Relaxed point defects in GeI2 (P63/m)

Each is one defect in a periodic cell, named by the atoms that it adds and removes. Nearby atoms may have rearranged, and its site needn't be the most stable one. Unless it was free, the lattice is the bulk crystal's, which may come from another functional.

One interstitial H atom (Ge18HI36, charge +1), loosely relaxed in r2SCAN+rVV10:
55
Lattice="0 0 12.7385 16.3683 0 0 8.1842 14.1754 0" pbc="T T T"
I 9.426 6.502 0.964
Ge 11.772 7.442 0.979
I 11.697 9.966 1.016
I 18.973 12.881 0.975
I 9.446 2.664 1.15
I 18.242 5.227 1.128
Ge 4.085 6.434 1.129
Ge 8.657 0.29 1.199
I 5.998 4.778 1.159
I 12.877 4.177 3.118
Ge 12.852 6.703 3.103
I 15.22 7.584 3.117
I 5.479 1.087 3.235
Ge 20.6 7.741 3.248
I 6.422 8.986 3.237
I 18.648 9.361 3.287
I 15.294 11.417 3.315
Ge 15.765 13.886 3.379
I 9.412 6.537 5.218
Ge 11.773 7.44 5.226
I 11.729 9.962 5.255
Ge 8.843 0.285 5.449
I 9.329 2.747 5.408
I 5.966 4.766 5.395
I 18.224 5.256 5.385
Ge 4.077 6.444 5.372
I 19.148 13.09 5.376
Ge 12.861 6.699 7.348
I 12.877 4.173 7.354
I 15.231 7.58 7.36
I 5.479 1.049 7.487
Ge 20.625 7.746 7.49
I 6.486 8.92 7.495
I 18.72 9.416 7.521
Ge 15.791 13.881 7.529
I 15.352 11.406 7.559
I 9.424 6.537 9.468
Ge 11.785 7.446 9.468
I 11.741 9.969 9.483
I 5.969 4.765 9.634
I 18.215 5.262 9.626
Ge 4.075 6.438 9.605
Ge 8.667 0.326 9.712
I 9.322 2.745 9.672
I 19.098 13.078 9.862
I 12.974 4.203 11.598
Ge 12.87 6.729 11.595
I 15.218 7.672 11.609
I 5.342 1.109 11.732
Ge 20.627 7.719 11.735
I 6.447 8.969 11.733
I 18.666 9.339 11.761
I 15.215 11.447 11.787
H 18.981 13.025 11.802
Ge 15.631 13.925 11.818

One interstitial H atom (Ge18HI36, charge -1), loosely relaxed in r2SCAN+rVV10:
55
Lattice="0 0 12.7385 16.3683 0 0 8.1842 14.1754 0" pbc="T T T"
I 9.057 2.625 0.783
I 18.95 13.078 0.784
Ge 11.785 7.539 0.932
I 5.935 4.802 1.023
I 18.166 5.184 1.005
Ge 4.001 6.426 1.016
I 9.31 7.05 0.953
I 12.285 10.011 0.97
Ge 9.799 0.704 2.284
I 5.803 1.153 2.931
I 15.563 11.625 2.945
H 11 1.302 3.045
I 12.434 4.133 3.084
Ge 12.727 6.645 3.057
I 15.167 7.3 3.103
Ge 20.461 7.701 3.156
I 6.326 8.887 3.155
I 18.569 9.375 3.161
Ge 16.04 14.026 3.624
I 9.289 6.665 5.198
Ge 11.694 7.44 5.186
I 11.824 9.964 5.199
I 5.893 4.754 5.303
I 18.134 5.189 5.258
Ge 3.982 6.408 5.286
I 19.111 13.121 5.345
I 9.194 2.725 5.372
Ge 8.762 0.24 5.887
I 5.427 0.966 7.172
I 15.29 11.422 7.205
Ge 12.73 6.663 7.322
I 15.141 7.413 7.315
I 12.579 4.144 7.365
Ge 20.439 7.717 7.41
I 6.29 8.933 7.376
I 18.525 9.367 7.412
Ge 15.674 13.844 7.963
I 9.277 6.751 9.444
Ge 11.697 7.47 9.443
I 18.991 13.202 9.435
I 9.02 2.683 9.454
I 5.907 4.765 9.537
I 18.143 5.195 9.489
Ge 3.993 6.409 9.534
I 11.931 9.979 9.475
Ge 8.616 0.212 10.178
I 5.289 0.845 11.344
I 15.39 11.378 11.33
I 15.165 7.271 11.544
I 12.431 4.127 11.585
Ge 12.731 6.63 11.552
Ge 20.409 7.752 11.639
I 6.247 8.991 11.622
I 18.457 9.361 11.638
Ge 15.586 13.816 12.415

One interstitial H atom (Ge18HI36, atomic moments summing to 0.7 μB), loosely relaxed in r2SCAN+rVV10:
55
Lattice="0 0 12.7385 16.3683 0 0 8.1842 14.1754 0" pbc="T T T"
I 9.017 2.6 0.727
I 18.892 13.003 0.791
I 9.301 7.02 0.944
I 5.933 4.818 1.038
I 18.162 5.183 1
Ge 3.986 6.429 1.017
Ge 11.766 7.524 0.951
I 12.225 10.001 0.995
Ge 9.783 0.69 2.229
I 5.777 1.167 2.979
H 10.981 1.245 3.035
I 12.484 4.125 3.072
Ge 12.735 6.643 3.07
I 15.163 7.337 3.092
Ge 20.479 7.713 3.149
I 6.328 8.915 3.142
I 15.528 11.58 3.066
I 18.576 9.373 3.175
Ge 16.019 14.01 3.539
I 9.298 6.627 5.19
Ge 11.696 7.43 5.196
I 11.806 9.953 5.196
I 5.88 4.746 5.307
I 18.129 5.201 5.254
Ge 3.975 6.408 5.271
I 19.101 13.102 5.416
I 9.204 2.741 5.454
Ge 8.76 0.25 5.764
I 5.376 1.007 7.338
Ge 12.746 6.684 7.332
I 15.13 7.527 7.323
I 12.72 4.159 7.354
Ge 20.474 7.714 7.391
I 6.318 8.927 7.367
I 18.563 9.368 7.421
I 15.24 11.393 7.423
Ge 15.659 13.853 7.795
I 9.28 6.649 9.433
I 9.104 2.733 9.495
I 18.126 5.207 9.481
Ge 3.969 6.422 9.519
Ge 11.677 7.445 9.456
I 11.79 9.964 9.508
I 19.048 13.174 9.498
I 5.873 4.764 9.553
Ge 8.691 0.255 9.889
I 5.302 0.908 11.462
I 15.154 7.292 11.542
I 15.313 11.381 11.492
I 12.458 4.126 11.596
Ge 12.722 6.633 11.569
Ge 20.447 7.741 11.634
I 6.267 8.994 11.603
I 18.489 9.343 11.655
Ge 15.713 13.884 12.057
